Relaxed point defects in BePAlSe (P3m1)

Each is one defect in a periodic cell, named by the atoms that it adds and removes. Nearby atoms may have rearranged, and its site needn't be the most stable one. Unless it was free, the lattice is the bulk crystal's, which may come from another functional.

One interstitial P atom (Al14Be14P15Se14, charge +3), loosely relaxed in r2SCAN+rVV10:
57
Lattice="-7.5429 -6.5324 0 -9.4287 3.2662 0 0 0 -12.3342" pbc="T T T"
Be -11.342 -4.333 -12.294
Be -13.171 -1.079 -12.29
Be -9.43 -1.122 -12.299
Be -5.655 -1.09 -12.302
P -9.437 3.234 -10.847
P -7.559 -4.39 -10.126
P -11.386 -4.321 -10.134
P -9.413 -1.165 -10.137
P -5.635 -1.09 -10.131
P -1.852 -1.07 -10.125
P -13.144 -1.049 -10.129
P -7.58 2.197 -10.122
Al -9.555 -5.353 -9.191
Al -11.314 -2.176 -9.232
Al -3.85 -2.216 -9.18
Al -14.969 -2.096 -9.188
Al -7.516 -2.083 -9.193
Al -9.423 0.931 -9.184
Al -5.583 1.026 -9.183
P -9.439 -5.441 -6.851
P -11.32 -2.177 -6.864
P -15.089 -2.175 -6.848
P -7.547 -2.179 -6.848
P -3.776 -2.176 -6.843
P -9.437 1.087 -6.848
P -5.665 1.086 -6.845
Al -7.55 -4.358 -6.059
Al -9.444 -1.103 -6.05
Al -1.893 -1.088 -6.058
Al -7.549 2.174 -6.061
Al -11.324 -4.346 -6.049
Al -13.193 -1.098 -6.049
Al -5.664 -1.094 -6.044
Se -11.309 -4.351 -3.621
Se -7.54 -4.352 -3.626
Se -13.196 -1.088 -3.621
Se -9.422 -1.082 -3.621
Se -5.653 -1.087 -3.624
Se -1.88 -1.086 -3.627
Se -7.537 2.181 -3.629
Be -9.422 -5.438 -2.918
Be -15.082 -2.171 -2.917
Be -11.308 -2.17 -2.898
Be -7.534 -2.166 -2.905
Be -3.769 -2.173 -2.911
Be -9.419 1.101 -2.924
Be -5.647 1.092 -2.909
Se -9.459 -5.418 -0.698
Se -15.056 -2.161 -0.697
Se -11.318 -2.17 -0.701
Se -7.538 -2.155 -0.7
Se -3.792 -2.179 -0.707
Se -9.425 1.058 -0.703
Se -5.64 1.079 -0.705
Be -7.546 -4.303 -0.022
Be -1.945 -1.117 -0.029
Be -7.485 2.145 -0.029

One interstitial P atom (Al14Be14P15Se14, charge -1), loosely relaxed in r2SCAN+rVV10:
57
Lattice="-7.5429 -6.5324 0 -9.4287 3.2662 0 0 0 -12.3342" pbc="T T T"
Be -7.569 -4.381 -12.279
Be -5.693 -1.125 -12.257
Be -11.348 -4.376 -12.232
Be -13.204 -1.123 -12.214
Be -9.439 -1.114 -12.239
Be -1.94 -1.128 -12.232
Be -7.57 2.145 -12.207
P -11.362 -4.369 -10.091
P -7.575 -4.379 -10.119
P -13.23 -1.112 -10.063
P -9.456 -1.105 -10.088
P -5.689 -1.112 -10.101
P -1.935 -1.127 -10.088
P -7.584 2.149 -10.066
Al -9.473 -5.47 -9.319
Al -15.127 -2.201 -9.262
Al -11.336 -2.193 -9.266
Al -7.573 -2.195 -9.285
Al -3.818 -2.197 -9.252
Al -9.472 1.073 -9.264
Al -5.694 1.066 -9.271
P -9.512 -5.463 -6.948
P -15.192 -2.152 -6.869
P -11.352 -2.18 -6.865
P -7.597 -2.156 -6.896
P -9.491 1.096 -6.865
P -5.72 1.093 -6.877
P -3.841 -2.197 -6.84
Al -11.365 -4.369 -6.087
Al -13.263 -1.126 -6.052
Al -9.469 -1.08 -6.05
Al -1.953 -1.079 -6.094
Al -7.601 2.2 -6.103
Al -7.705 -4.317 -6.022
Al -5.722 -1.083 -6.049
P -8.568 -3.988 -3.858
Se -6.324 -4.052 -3.78
Se -11.488 -4.318 -3.624
Se -12.91 -1.098 -3.599
Se -5.675 -0.958 -3.615
Se -1.95 -1.025 -3.632
Se -9.434 -0.87 -3.611
Se -7.578 2.191 -3.633
Be -11.145 -2.156 -2.867
Be -7.669 -2.224 -2.919
Be -3.793 -2.155 -2.894
Be -5.759 1.129 -2.865
Be -9.507 1.22 -2.86
Be -9.622 -5.447 -2.841
Be -14.72 -2.318 -2.779
Se -9.483 -5.484 -0.657
Se -11.297 -2.198 -0.671
Se -7.572 -2.206 -0.711
Se -3.813 -2.209 -0.692
Se -9.469 1.097 -0.665
Se -5.7 1.076 -0.663
Se -15.056 -2.234 -0.63

One interstitial P atom (Al14Be14P15Se14, charge -3), loosely relaxed in r2SCAN+rVV10:
57
Lattice="-7.5429 -6.5324 0 -9.4287 3.2662 0 0 0 -12.3342" pbc="T T T"
Be -11.24 -4.371 -12.265
Be -7.535 -4.36 -12.317
Be -13.238 -1.147 -12.27
Be -1.885 -1.082 -12.31
Be -9.463 -1.029 -12.269
Be -7.54 2.172 -12.315
Be -5.658 -1.09 -12.211
P -11.295 -4.355 -10.102
P -7.531 -4.346 -10.145
P -13.205 -1.107 -10.105
P -9.439 -1.074 -10.105
P -5.657 -1.088 -10.058
P -1.895 -1.087 -10.14
P -7.534 2.165 -10.144
Al -9.407 -5.443 -9.283
Al -15.096 -2.189 -9.282
Al -11.312 -2.175 -9.274
Al -7.554 -2.177 -9.256
Al -3.763 -2.184 -9.261
Al -9.43 1.109 -9.282
Al -5.652 1.103 -9.246
P -9.434 -5.458 -6.898
P -15.118 -2.178 -6.898
P -11.325 -2.179 -6.88
P -7.561 -2.25 -6.869
P -3.739 -2.149 -6.873
P -9.434 1.108 -6.897
P -5.746 1.134 -6.857
Al -11.329 -4.391 -6.108
Al -13.241 -1.089 -6.114
Al -9.417 -1.071 -6.114
Al -5.682 -1.088 -6.123
Al -7.569 -4.474 -5.851
Al -1.826 -1.06 -5.886
Al -7.673 2.251 -5.82
P -16.913 -3.264 -4.034
Se -11.009 -4.347 -3.673
Se -13.327 -1.345 -3.674
Se -9.587 -0.82 -3.679
Se -7.569 -3.668 -3.591
Se -2.483 -1.377 -3.593
Se -5.675 -1.102 -3.642
Se -6.927 1.818 -3.573
Be -8.967 -5.266 -3.056
Be -15.089 -2.676 -3.036
Be -11.305 -2.173 -2.961
Be -9.832 1.414 -3.041
Be -4.118 -2.51 -2.894
Be -7.693 -1.683 -2.891
Be -5.143 0.949 -2.888
Se -9.36 -5.432 -0.782
Se -15.094 -2.227 -0.778
Se -9.466 1.141 -0.781
Se -3.857 -2.256 -0.678
Se -11.314 -2.174 -0.727
Se -7.581 -2.052 -0.679
Se -5.527 1.052 -0.676

One interstitial P atom (Al14Be14P15Se14, charge +2, atomic moments summing to 0.5 μB), loosely relaxed in r2SCAN+rVV10:
57
Lattice="-7.5429 -6.5324 0 -9.4287 3.2662 0 0 0 -12.3342" pbc="T T T"
Be -11.332 -4.344 -12.302
Be -7.548 -4.333 -12.323
Be -13.187 -1.084 -12.293
Be -9.426 -1.101 -12.305
Be -5.647 -1.09 -12.303
P -9.435 3.221 -10.538
P -11.362 -4.314 -10.139
P -7.559 -4.285 -10.119
P -13.165 -1.089 -10.129
P -9.427 -1.124 -10.139
P -5.611 -1.098 -10.131
P -1.953 -1.09 -10.138
P -7.496 2.114 -10.12
Al -11.312 -2.174 -9.251
Al -9.53 -5.344 -9.218
Al -3.843 -2.248 -9.19
Al -15.002 -2.136 -9.217
Al -7.529 -2.053 -9.215
Al -9.439 0.97 -9.199
Al -5.557 1.012 -9.2
P -9.434 -5.44 -6.867
P -15.09 -2.18 -6.865
P -11.318 -2.177 -6.874
P -7.545 -2.164 -6.856
P -9.437 1.093 -6.855
P -5.652 1.081 -6.85
P -3.781 -2.184 -6.843
Al -7.547 -4.351 -6.08
Al -11.315 -4.348 -6.061
Al -13.197 -1.105 -6.061
Al -9.442 -1.097 -6.062
Al -1.897 -1.087 -6.07
Al -7.541 2.172 -6.076
Al -5.662 -1.093 -6.043
Se -7.538 -4.35 -3.642
Se -11.31 -4.349 -3.633
Se -13.198 -1.093 -3.631
Se -9.427 -1.086 -3.633
Se -5.653 -1.087 -3.622
Se -1.881 -1.082 -3.639
Se -7.54 2.18 -3.64
Be -9.425 -5.43 -2.91
Be -15.081 -2.172 -2.904
Be -11.309 -2.169 -2.896
Be -7.537 -2.167 -2.901
Be -3.767 -2.176 -2.91
Be -9.423 1.093 -2.915
Be -5.649 1.095 -2.906
Se -9.445 -5.423 -0.708
Se -15.07 -2.169 -0.698
Se -11.315 -2.169 -0.701
Se -7.537 -2.156 -0.704
Se -3.785 -2.181 -0.717
Se -9.432 1.074 -0.712
Se -5.644 1.084 -0.712
Be -1.915 -1.096 -0.011
Be -7.525 2.155 -0.001

One interstitial P atom (Al14Be14P15Se14, charge -2, atomic moments summing to 0.6 μB), loosely relaxed in r2SCAN+rVV10:
57
Lattice="-7.5429 -6.5324 0 -9.4287 3.2662 0 0 0 -12.3342" pbc="T T T"
Be -11.261 -4.37 -12.261
Be -7.526 -4.368 -12.322
Be -13.189 -1.13 -12.261
Be -1.873 -1.086 -12.283
Be -9.434 -1.036 -12.268
Be -7.536 2.177 -12.275
Be -5.639 -1.095 -12.22
P -7.523 -4.355 -10.152
P -11.29 -4.357 -10.103
P -13.178 -1.108 -10.107
P -9.42 -1.071 -10.105
P -5.639 -1.091 -10.076
P -1.876 -1.095 -10.122
P -7.529 2.167 -10.117
Al -9.404 -5.448 -9.296
Al -15.074 -2.181 -9.304
Al -11.288 -2.18 -9.274
Al -7.535 -2.179 -9.285
Al -3.753 -2.191 -9.287
Al -9.417 1.105 -9.264
Al -5.642 1.096 -9.266
P -9.447 -5.479 -6.908
P -7.562 -2.253 -6.905
P -15.096 -2.185 -6.918
P -11.302 -2.199 -6.871
P -3.786 -2.198 -6.901
P -9.443 1.096 -6.862
P -5.718 1.096 -6.875
Al -11.333 -4.404 -6.09
Al -13.217 -1.123 -6.116
Al -9.404 -1.098 -6.075
Al -5.698 -1.118 -6.134
Al -1.918 -1.108 -6.019
Al -7.566 -4.475 -5.943
Al -7.616 2.225 -5.936
P -7.346 -6.172 -3.91
Se -8.049 -3.661 -3.756
Se -13.256 -1.273 -3.665
Se -5.667 -1.187 -3.651
Se -11.249 -4.398 -3.644
Se -2.314 -1.254 -3.637
Se -9.55 -0.807 -3.643
Se -7.15 1.814 -3.591
Be -9.242 -5.486 -2.986
Be -9.565 1.514 -3.01
Be -14.951 -2.591 -2.942
Be -3.974 -2.419 -2.893
Be -11.293 -2.175 -2.938
Be -5.351 0.899 -2.864
Be -7.659 -1.769 -2.846
Se -9.436 1.161 -0.755
Se -9.389 -5.443 -0.744
Se -15.045 -2.204 -0.733
Se -11.285 -2.176 -0.72
Se -3.803 -2.228 -0.685
Se -7.549 -2.093 -0.675
Se -5.576 1.054 -0.668

One interstitial Be atom (Al14Be15P14Se14, charge +2), relaxed in r2SCAN+rVV10:
57
Lattice="-7.5429 -6.5324 0 -9.4287 3.2662 0 0 0 -12.3342" pbc="T T T"
Be -9.434 3.26 -10.373
P -7.551 -4.418 -10.171
P -11.38 -4.339 -10.189
P -9.411 -1.159 -10.189
P -5.651 -1.091 -10.177
P -1.827 -1.066 -10.174
P -13.154 -1.046 -10.189
P -7.599 2.208 -10.176
Al -9.549 -5.376 -9.26
Al -11.316 -2.178 -9.316
Al -7.518 -2.16 -9.304
Al -3.788 -2.166 -9.306
Al -14.97 -2.105 -9.261
Al -9.421 0.947 -9.259
Al -5.661 1.065 -9.304
P -9.444 -5.439 -6.907
P -15.084 -2.17 -6.907
P -11.32 -2.175 -6.932
P -7.541 -2.186 -6.934
P -3.77 -2.17 -6.936
P -9.434 1.078 -6.905
P -5.671 1.09 -6.933
Al -7.549 -4.356 -6.125
Al -11.334 -4.348 -6.121
Al -13.191 -1.084 -6.12
Al -9.433 -1.112 -6.121
Al -5.661 -1.093 -6.132
Al -1.894 -1.093 -6.125
Al -7.547 2.174 -6.126
Se -11.321 -4.355 -3.686
Se -7.541 -4.359 -3.688
Se -13.194 -1.081 -3.685
Se -9.423 -1.097 -3.687
Se -5.654 -1.085 -3.692
Se -1.878 -1.088 -3.69
Se -7.545 2.181 -3.691
Be -9.428 -5.44 -2.965
Be -15.083 -2.168 -2.965
Be -11.311 -2.173 -2.952
Be -7.534 -2.177 -2.958
Be -3.765 -2.166 -2.958
Be -9.423 1.091 -2.965
Be -5.662 1.096 -2.955
Se -9.44 -5.435 -0.761
Se -15.081 -2.167 -0.76
Se -11.316 -2.173 -0.755
Se -7.538 -2.178 -0.754
Se -3.773 -2.166 -0.754
Se -9.432 1.082 -0.761
Se -5.668 1.089 -0.751
Be -7.548 -4.355 -0.054
Be -1.889 -1.093 -0.059
Be -7.548 2.173 -0.058
Be -11.337 -4.349 -0.014
Be -13.187 -1.08 -0.013
Be -9.429 -1.117 -0.014
Be -5.66 -1.092 -0.006

One interstitial Al atom (Al15Be14P14Se14, charge +3), loosely relaxed in r2SCAN+rVV10:
57
Lattice="-7.5429 -6.5324 0 -9.4287 3.2662 0 0 0 -12.3342" pbc="T T T"
Be -7.545 -4.198 -12.308
Be -2.016 -1.175 -12.31
Be -5.659 -1.089 -12.26
Be -7.413 2.095 -12.31
Be -11.324 -4.324 -12.229
Be -13.167 -1.099 -12.231
Be -9.455 -1.122 -12.23
Al -7.545 -6.53 -11.218
P -7.543 -4.404 -10.092
P -11.335 -4.333 -10.094
P -13.167 -1.079 -10.095
P -9.434 -1.125 -10.094
P -5.657 -1.084 -10.116
P -1.832 -1.067 -10.098
P -7.591 2.203 -10.099
Al -3.817 -2.194 -9.256
Al -7.534 -2.122 -9.251
Al -5.615 1.066 -9.252
Al -9.503 -5.397 -9.18
Al -11.312 -2.176 -9.213
Al -15.008 -2.127 -9.182
Al -9.423 0.995 -9.18
P -7.547 -2.186 -6.88
P -3.769 -2.171 -6.884
P -5.67 1.095 -6.881
P -9.436 -5.443 -6.832
P -15.088 -2.175 -6.833
P -11.32 -2.176 -6.839
P -9.433 1.086 -6.832
Al -11.33 -4.355 -6.058
Al -7.548 -4.353 -6.067
Al -13.198 -1.083 -6.058
Al -9.431 -1.104 -6.058
Al -5.662 -1.092 -6.092
Al -1.895 -1.095 -6.067
Al -7.544 2.172 -6.066
Se -11.294 -4.359 -3.61
Se -7.542 -4.346 -3.623
Se -13.209 -1.1 -3.61
Se -9.43 -1.072 -3.611
Se -5.655 -1.088 -3.644
Se -1.888 -1.096 -3.623
Se -7.53 2.175 -3.622
Be -9.398 -5.456 -2.929
Be -15.107 -2.186 -2.93
Be -11.309 -2.174 -2.889
Be -7.542 -2.155 -2.916
Be -3.78 -2.184 -2.917
Be -9.422 1.121 -2.929
Be -5.635 1.088 -2.916
Se -9.409 -5.446 -0.677
Se -15.106 -2.182 -0.678
Se -11.314 -2.175 -0.683
Se -3.822 -2.21 -0.704
Se -7.553 -2.111 -0.703
Se -9.432 1.108 -0.679
Se -5.6 1.069 -0.703

Se in place of one Al atom (Al13Be14P14Se15, charge +1), relaxed in r2SCAN+rVV10:
56
Lattice="-7.5429 -6.5324 0 -9.4287 3.2662 0 0 0 -12.3342" pbc="T T T"
Be -11.312 -4.359 -12.25
Be -9.435 -1.088 -12.254
Be -5.662 -1.084 -12.255
Be -1.891 -1.094 -12.25
P -7.583 -4.33 -10.208
P -13.177 -1.072 -10.198
P -7.529 2.116 -10.19
P -11.277 -4.352 -10.091
P -9.441 -1.088 -10.095
P -5.681 -1.065 -10.098
P -1.896 -1.12 -10.09
Se -15.095 -2.162 -9.358
Al -9.425 -5.484 -9.247
Al -11.312 -2.191 -9.24
Al -7.54 -2.153 -9.247
Al -3.809 -2.152 -9.244
Al -9.44 1.088 -9.241
Al -5.612 1.111 -9.242
P -9.419 -5.438 -6.863
P -11.331 -2.169 -6.858
P -7.546 -2.189 -6.862
P -3.771 -2.19 -6.86
P -9.418 1.097 -6.857
P -5.663 1.091 -6.858
P -15.084 -2.178 -6.533
Al -11.316 -4.358 -6.078
Al -9.432 -1.09 -6.086
Al -5.657 -1.097 -6.078
Al -1.885 -1.089 -6.079
Al -7.56 -4.35 -6.006
Al -13.185 -1.08 -5.997
Al -7.539 2.154 -6.006
Se -11.315 -4.354 -3.629
Se -7.569 -4.334 -3.575
Se -13.166 -1.071 -3.566
Se -9.425 -1.087 -3.634
Se -5.648 -1.094 -3.629
Se -1.878 -1.082 -3.63
Se -7.54 2.143 -3.573
Be -9.44 -5.437 -2.877
Be -15.081 -2.174 -2.92
Be -11.293 -2.173 -2.876
Be -7.544 -2.154 -2.879
Be -3.756 -2.158 -2.875
Be -9.432 1.084 -2.876
Be -5.644 1.08 -2.879
Se -9.443 -5.449 -0.683
Se -15.09 -2.175 -0.715
Se -11.303 -2.182 -0.682
Se -7.547 -2.152 -0.685
Se -3.778 -2.158 -0.68
Se -9.448 1.088 -0.683
Se -5.641 1.09 -0.685
Be -7.547 -4.351 -0.025
Be -13.205 -1.092 -0.021
Be -7.544 2.169 -0.011

Se in place of one Al atom (Al13Be14P14Se15, charge +2, atomic moments summing to 0.5 μB), loosely relaxed in r2SCAN+rVV10:
56
Lattice="-7.5429 -6.5324 0 -9.4287 3.2662 0 0 0 -12.3342" pbc="T T T"
Be -11.308 -4.356 -12.269
Be -9.432 -1.093 -12.27
Be -5.665 -1.083 -12.272
Be -1.889 -1.101 -12.269
P -7.559 -4.354 -10.174
P -13.206 -1.075 -10.167
P -7.528 2.141 -10.167
P -11.258 -4.345 -10.107
P -9.431 -1.097 -10.107
P -1.899 -1.14 -10.107
P -5.692 -1.045 -10.111
Se -15.089 -2.169 -9.317
Al -9.435 -5.511 -9.24
Al -11.296 -2.197 -9.235
Al -7.53 -2.139 -9.234
Al -3.827 -2.124 -9.236
Al -9.45 1.077 -9.235
Al -5.587 1.121 -9.235
P -9.433 -5.449 -6.864
P -11.317 -2.18 -6.861
P -7.543 -2.17 -6.861
P -3.781 -2.169 -6.862
P -9.436 1.091 -6.862
P -5.651 1.09 -6.861
P -15.089 -2.175 -6.575
Al -11.316 -4.359 -6.054
Al -9.433 -1.09 -6.065
Al -5.661 -1.09 -6.05
Al -1.89 -1.091 -6.055
Al -7.603 -4.325 -6.024
Al -13.149 -1.057 -6.023
Al -7.544 2.111 -6.025
Se -11.307 -4.351 -3.617
Se -7.551 -4.35 -3.597
Se -13.186 -1.079 -3.598
Se -9.426 -1.087 -3.624
Se -5.657 -1.086 -3.614
Se -1.882 -1.091 -3.617
Se -7.538 2.168 -3.598
Be -9.431 -5.444 -2.88
Be -15.081 -2.172 -2.909
Be -11.302 -2.171 -2.88
Be -7.543 -2.165 -2.882
Be -3.768 -2.163 -2.88
Be -9.428 1.088 -2.881
Be -5.642 1.093 -2.884
Se -9.434 -5.449 -0.681
Se -15.088 -2.176 -0.701
Se -11.313 -2.174 -0.68
Se -7.546 -2.167 -0.683
Se -3.78 -2.165 -0.681
Se -9.434 1.088 -0.682
Se -5.645 1.095 -0.686
Be -7.537 -4.362 -0.024
Be -13.216 -1.094 -0.02
Be -7.541 2.179 -0.017

P in place of one Be atom (Al14Be13P15Se14, charge +3), loosely relaxed in r2SCAN+rVV10:
56
Lattice="-7.5429 -6.5324 0 -9.4287 3.2662 0 0 0 -12.3342" pbc="T T T"
P -7.542 -4.357 -12.228
Be -11.44 -4.263 -12.181
Be -1.833 -1.23 -12.182
Be -9.564 -1.086 -12.186
Be -13.116 -0.979 -12.183
Be -5.532 -1.045 -12.183
Be -7.574 2.008 -12.175
P -7.539 -4.351 -10.076
P -11.332 -4.332 -10.078
P -13.178 -1.068 -10.075
P -9.452 -1.087 -10.077
P -5.62 -1.084 -10.077
P -1.871 -1.113 -10.075
P -7.55 2.145 -10.073
Al -9.521 -5.494 -9.273
Al -14.988 -2.232 -9.276
Al -7.536 -2.061 -9.27
Al -11.312 -2.172 -9.221
Al -3.762 -2.176 -9.22
Al -9.428 1.085 -9.22
Al -5.652 1.089 -9.244
P -9.435 -5.442 -6.894
P -15.094 -2.176 -6.897
P -7.549 -2.179 -6.892
P -5.662 1.089 -6.856
P -11.326 -2.178 -6.843
P -3.776 -2.171 -6.843
P -9.432 1.085 -6.842
Al -11.321 -4.361 -6.086
Al -7.55 -4.359 -6.139
Al -13.212 -1.087 -6.088
Al -9.437 -1.1 -6.086
Al -5.666 -1.091 -6.087
Al -1.885 -1.09 -6.085
Al -7.547 2.176 -6.09
Se -7.541 -4.351 -3.665
Se -11.299 -4.365 -3.618
Se -13.212 -1.084 -3.623
Se -9.427 -1.101 -3.623
Se -5.67 -1.092 -3.62
Se -1.873 -1.081 -3.622
Se -7.538 2.194 -3.622
Be -9.394 -5.429 -2.986
Be -15.107 -2.152 -2.99
Be -7.546 -2.197 -2.982
Be -11.322 -2.179 -2.913
Be -3.769 -2.163 -2.914
Be -9.415 1.085 -2.915
Be -5.655 1.095 -2.913
Se -9.416 -5.438 -0.688
Se -15.101 -2.166 -0.683
Se -11.371 -2.167 -0.698
Se -7.551 -2.167 -0.68
Se -3.74 -2.133 -0.699
Se -9.408 1.036 -0.7
Se -5.668 1.099 -0.698

P in place of one Be atom (Al14Be13P15Se14, charge +2, atomic moments summing to 0.6 μB), relaxed in r2SCAN+rVV10:
56
Lattice="-7.5429 -6.5324 0 -9.4287 3.2662 0 0 0 -12.3342" pbc="T T T"
P -7.537 -4.358 -12.276
Be -11.392 -4.301 -12.204
Be -1.897 -1.184 -12.206
Be -13.113 -1.052 -12.203
Be -9.514 -1.035 -12.208
Be -5.573 -1.042 -12.208
Be -7.549 2.064 -12.204
P -7.539 -4.358 -10.09
P -11.326 -4.338 -10.08
P -13.185 -1.079 -10.078
P -9.446 -1.084 -10.081
P -5.629 -1.087 -10.083
P -1.88 -1.106 -10.08
P -7.547 2.15 -10.079
Al -9.499 -5.482 -9.27
Al -15.011 -2.223 -9.273
Al -7.538 -2.09 -9.276
Al -5.652 1.088 -9.257
Al -11.311 -2.173 -9.24
Al -3.765 -2.178 -9.242
Al -9.43 1.089 -9.241
P -9.427 -5.441 -6.878
P -15.098 -2.173 -6.88
P -11.326 -2.179 -6.856
P -7.551 -2.185 -6.882
P -3.776 -2.174 -6.858
P -9.434 1.085 -6.857
P -5.663 1.089 -6.867
Al -11.321 -4.361 -6.089
Al -7.548 -4.358 -6.079
Al -13.209 -1.088 -6.086
Al -9.439 -1.096 -6.087
Al -5.665 -1.092 -6.091
Al -1.889 -1.094 -6.086
Al -7.549 2.172 -6.09
Se -11.307 -4.357 -3.629
Se -7.542 -4.352 -3.594
Se -13.205 -1.092 -3.627
Se -9.428 -1.089 -3.63
Se -5.661 -1.092 -3.631
Se -1.885 -1.086 -3.628
Se -7.541 2.181 -3.63
Be -9.434 -5.444 -2.927
Be -15.077 -2.181 -2.928
Be -11.311 -2.174 -2.901
Be -7.544 -2.155 -2.925
Be -3.771 -2.176 -2.901
Be -9.427 1.095 -2.902
Be -5.651 1.09 -2.908
Se -9.573 -5.516 -0.683
Se -14.951 -2.272 -0.681
Se -11.311 -2.17 -0.693
Se -3.776 -2.184 -0.694
Se -7.549 -1.986 -0.684
Se -9.439 1.1 -0.693
Se -5.647 1.091 -0.698

P in place of one Al atom (Al13Be14P15Se14, charge +1, atomic moments summing to 0.5 μB), loosely relaxed in r2SCAN+rVV10:
56
Lattice="-7.5429 -6.5324 0 -9.4287 3.2662 0 0 0 -12.3342" pbc="T T T"
Be -7.524 -4.372 -12.312
Be -13.228 -1.101 -12.308
Be -5.667 -1.082 -12.25
Be -7.54 2.197 -12.303
Be -11.305 -4.356 -12.247
Be -9.433 -1.09 -12.247
Be -1.89 -1.101 -12.247
P -7.463 -4.41 -10.133
P -11.252 -4.349 -10.088
P -13.293 -1.129 -10.127
P -9.431 -1.094 -10.086
P -1.906 -1.144 -10.087
P -5.698 -1.04 -10.092
P -7.528 2.264 -10.122
P -15.086 -2.169 -9.386
Al -9.402 -5.501 -9.248
Al -11.325 -2.182 -9.246
Al -7.531 -2.179 -9.245
Al -3.837 -2.159 -9.247
Al -9.423 1.098 -9.247
Al -5.614 1.142 -9.246
P -9.424 -5.449 -6.86
P -11.329 -2.17 -6.857
P -7.549 -2.186 -6.857
P -3.783 -2.18 -6.858
P -9.423 1.095 -6.858
P -5.658 1.098 -6.858
P -15.087 -2.177 -6.816
Al -11.312 -4.356 -6.069
Al -7.543 -4.365 -6.054
Al -9.434 -1.09 -6.074
Al -5.666 -1.089 -6.068
Al -1.89 -1.097 -6.068
Al -7.542 2.18 -6.054
Al -13.211 -1.091 -6.049
Se -7.547 -4.35 -3.61
Se -11.306 -4.35 -3.618
Se -13.189 -1.081 -3.605
Se -9.423 -1.088 -3.623
Se -5.66 -1.086 -3.617
Se -1.883 -1.093 -3.615
Se -7.537 2.169 -3.608
Be -9.425 -5.443 -2.875
Be -15.08 -2.172 -2.918
Be -11.304 -2.168 -2.871
Be -7.542 -2.169 -2.87
Be -3.772 -2.167 -2.872
Be -9.422 1.091 -2.872
Be -5.645 1.096 -2.875
Se -9.426 -5.447 -0.674
Se -15.087 -2.175 -0.722
Se -11.319 -2.171 -0.669
Se -7.546 -2.174 -0.668
Se -3.78 -2.171 -0.671
Se -9.429 1.095 -0.67
Se -5.651 1.101 -0.673

Be in place of one Se atom (Al14Be15P14Se13, charge +2), loosely relaxed in r2SCAN+rVV10:
56
Lattice="-7.5429 -6.5324 0 -9.4287 3.2662 0 0 0 -12.3342" pbc="T T T"
Be -11.3 -4.347 -12.277
Be -7.625 -4.306 -12.285
Be -9.44 -1.067 -12.274
Be -5.668 -1.09 -12.276
Be -1.887 -1.095 -12.274
Be -13.14 -1.046 -12.296
Be -7.529 2.07 -12.279
Be -15.072 -2.152 -11.349
P -7.443 -4.414 -10.136
P -11.263 -4.347 -10.135
P -13.301 -1.135 -10.138
P -9.427 -1.086 -10.131
P -1.904 -1.13 -10.134
P -5.687 -1.044 -10.134
P -7.534 2.283 -10.133
Al -9.408 -5.49 -9.328
Al -11.317 -2.178 -9.329
Al -7.532 -2.17 -9.323
Al -3.825 -2.16 -9.325
Al -9.432 1.099 -9.321
Al -5.617 1.136 -9.323
Al -15.082 -2.177 -8.989
P -9.429 -5.438 -6.921
P -11.333 -2.172 -6.922
P -7.55 -2.184 -6.916
P -3.78 -2.178 -6.919
P -9.428 1.098 -6.916
P -5.664 1.096 -6.915
P -15.091 -2.176 -6.701
Al -11.32 -4.353 -6.125
Al -7.595 -4.333 -6.07
Al -13.163 -1.06 -6.072
Al -9.439 -1.09 -6.138
Al -5.665 -1.092 -6.125
Al -1.89 -1.087 -6.128
Al -7.546 2.122 -6.067
Se -11.299 -4.354 -3.663
Se -9.432 -1.088 -3.671
Se -5.662 -1.08 -3.663
Se -1.896 -1.098 -3.666
Se -7.548 -4.349 -3.606
Se -13.193 -1.083 -3.61
Se -7.542 2.165 -3.604
Be -15.081 -2.173 -3.229
Be -9.436 -5.465 -2.906
Be -11.295 -2.186 -2.906
Be -3.784 -2.151 -2.901
Be -7.542 -2.145 -2.903
Be -9.453 1.085 -2.909
Be -5.624 1.093 -2.908
Se -9.411 -5.46 -0.707
Se -11.341 -2.165 -0.71
Se -7.553 -2.184 -0.701
Se -3.79 -2.19 -0.702
Se -9.434 1.115 -0.712
Se -5.638 1.109 -0.713

Be in place of one Se atom (Al14Be15P14Se13, charge +4), loosely relaxed in r2SCAN+rVV10:
56
Lattice="-7.5429 -6.5324 0 -9.4287 3.2662 0 0 0 -12.3342" pbc="T T T"
Be -11.344 -4.366 -12.265
Be -9.436 -1.084 -12.295
Be -5.64 -1.112 -12.268
Be -1.883 -1.061 -12.265
Be -8.041 -4.07 -12.187
Be -12.713 -0.813 -12.192
Be -7.545 1.613 -12.19
Be -15.077 -2.15 -11.003
P -9.429 -1.092 -10.154
P -11.253 -4.35 -10.144
P -7.425 -4.431 -10.141
P -13.325 -1.145 -10.138
P -1.905 -1.14 -10.145
P -5.691 -1.038 -10.147
P -7.53 2.318 -10.144
Al -9.424 -5.515 -9.314
Al -11.3 -2.195 -9.318
Al -7.528 -2.148 -9.315
Al -3.835 -2.132 -9.315
Al -9.445 1.088 -9.319
Al -5.595 1.133 -9.316
Al -15.088 -2.178 -8.808
P -9.43 -5.441 -6.928
P -11.33 -2.176 -6.935
P -7.544 -2.178 -6.931
P -3.779 -2.172 -6.929
P -9.429 1.101 -6.934
P -5.659 1.095 -6.929
P -15.092 -2.171 -6.563
Al -9.437 -1.088 -6.158
Al -11.322 -4.354 -6.132
Al -7.641 -4.302 -6.054
Al -5.661 -1.092 -6.13
Al -1.887 -1.085 -6.133
Al -13.115 -1.031 -6.06
Al -7.543 2.072 -6.057
Se -11.309 -4.355 -3.675
Se -9.43 -1.086 -3.695
Se -5.66 -1.087 -3.673
Se -1.888 -1.088 -3.676
Se -7.562 -4.342 -3.603
Be -15.081 -2.174 -3.612
Se -13.177 -1.072 -3.61
Se -7.542 2.149 -3.607
Be -11.282 -2.187 -2.955
Be -7.546 -2.14 -2.951
Be -3.77 -2.144 -2.95
Be -9.457 1.078 -2.953
Be -9.453 -5.455 -2.946
Be -5.625 1.079 -2.949
Se -9.474 -5.446 -0.731
Se -11.296 -2.197 -0.738
Se -3.764 -2.154 -0.731
Se -7.545 -2.142 -0.733
Se -9.465 1.092 -0.736
Se -5.633 1.062 -0.732
